Relaxed crystal structures

Mn3SiH (P4mm), relaxed in r2SCAN:
{"group": "P4mm", "cell": {"a": 3.641, "c": 3.819}, "sites": [["Mn", "1a", 0, 0, 0], ["Mn", "2c", 0.5, 0, 0.4898], ["Si", "1b", 0.5, 0.5, 0.9772], ["H", "1a", 0, 0, 0.5189]]}

CaMn2Si2 (I4/mmm), relaxed in r2SCAN:
{"group": "I4/mmm", "cell": {"a": 4.104, "c": 10.439}, "sites": [["Ca", "2a", 0, 0, 0], ["Mn", "4d", 0, 0.5, 0.25], ["Si", "4e", 0, 0, 0.384]]}

LiYMn2Si2 (P4mm), relaxed in r2SCAN:
{"group": "P4mm", "cell": {"a": 4.022, "c": 6.774}, "sites": [["Mn", "2c", 0.5, 0, 0], ["Si", "1a", 0, 0, 0.2172], ["Y", "1a", 0, 0, 0.6436], ["Si", "1b", 0.5, 0.5, 0.7673], ["Li", "1b", 0.5, 0.5, 0.3185]]}

CaYMn2Si2 (P4mm), relaxed in r2SCAN:
{"group": "P4mm", "cell": {"a": 4.091, "c": 7.141}, "sites": [["Mn", "2c", 0.5, 0, 0], ["Si", "1a", 0, 0, 0.2121], ["Y", "1a", 0, 0, 0.6649], ["Si", "1b", 0.5, 0.5, 0.7807], ["Ca", "1b", 0.5, 0.5, 0.34]]}

LaYMn2Si2 (P4mm), relaxed in r2SCAN:
{"group": "P4mm", "cell": {"a": 4.11, "c": 7.379}, "sites": [["Mn", "2c", 0.5, 0, 0], ["Si", "1a", 0, 0, 0.2039], ["Y", "1a", 0, 0, 0.674], ["Si", "1b", 0.5, 0.5, 0.7925], ["La", "1b", 0.5, 0.5, 0.346]]}

Y2Mn2GeSi (P4mm), relaxed in r2SCAN:
{"group": "P4mm", "cell": {"a": 4.051, "c": 7.193}, "sites": [["Mn", "2c", 0.5, 0, 0], ["Si", "1a", 0, 0, 0.2183], ["Y", "1a", 0, 0, 0.6486], ["Ge", "1b", 0.5, 0.5, 0.7707], ["Y", "1b", 0.5, 0.5, 0.3427]]}

CaMgMn2Si2 (P4mm), relaxed in r2SCAN:
{"group": "P4mm", "cell": {"a": 4.069, "c": 6.817}, "sites": [["Mn", "2c", 0.5, 0, 0], ["Si", "1a", 0, 0, 0.2154], ["Ca", "1a", 0, 0, 0.6482], ["Si", "1b", 0.5, 0.5, 0.7788], ["Mg", "1b", 0.5, 0.5, 0.3207]]}

Y2Mn2GaSi (P4mm), relaxed in r2SCAN:
{"group": "P4mm", "cell": {"a": 4.08, "c": 7.221}, "sites": [["Mn", "2c", 0.5, 0, 0], ["Si", "1a", 0, 0, 0.2201], ["Y", "1a", 0, 0, 0.6553], ["Ga", "1b", 0.5, 0.5, 0.7696], ["Y", "1b", 0.5, 0.5, 0.3362]]}

Y2Mn2GaSi (P4mm), relaxed in PBE:
{"group": "P4mm", "cell": {"a": 4.029, "c": 7.155}, "sites": [["Mn", "2c", 0.5, 0, 0], ["Si", "1a", 0, 0, 0.2098], ["Y", "1a", 0, 0, 0.6609], ["Ga", "1b", 0.5, 0.5, 0.775], ["Y", "1b", 0.5, 0.5, 0.3277]]}

CaMn2Si2 (I4/mmm), relaxed in PBE:
{"group": "I4/mmm", "cell": {"a": 3.929, "c": 10.495}, "sites": [["Ca", "2a", 0, 0, 0], ["Mn", "4d", 0, 0.5, 0.25], ["Si", "4e", 0, 0, 0.3767]]}
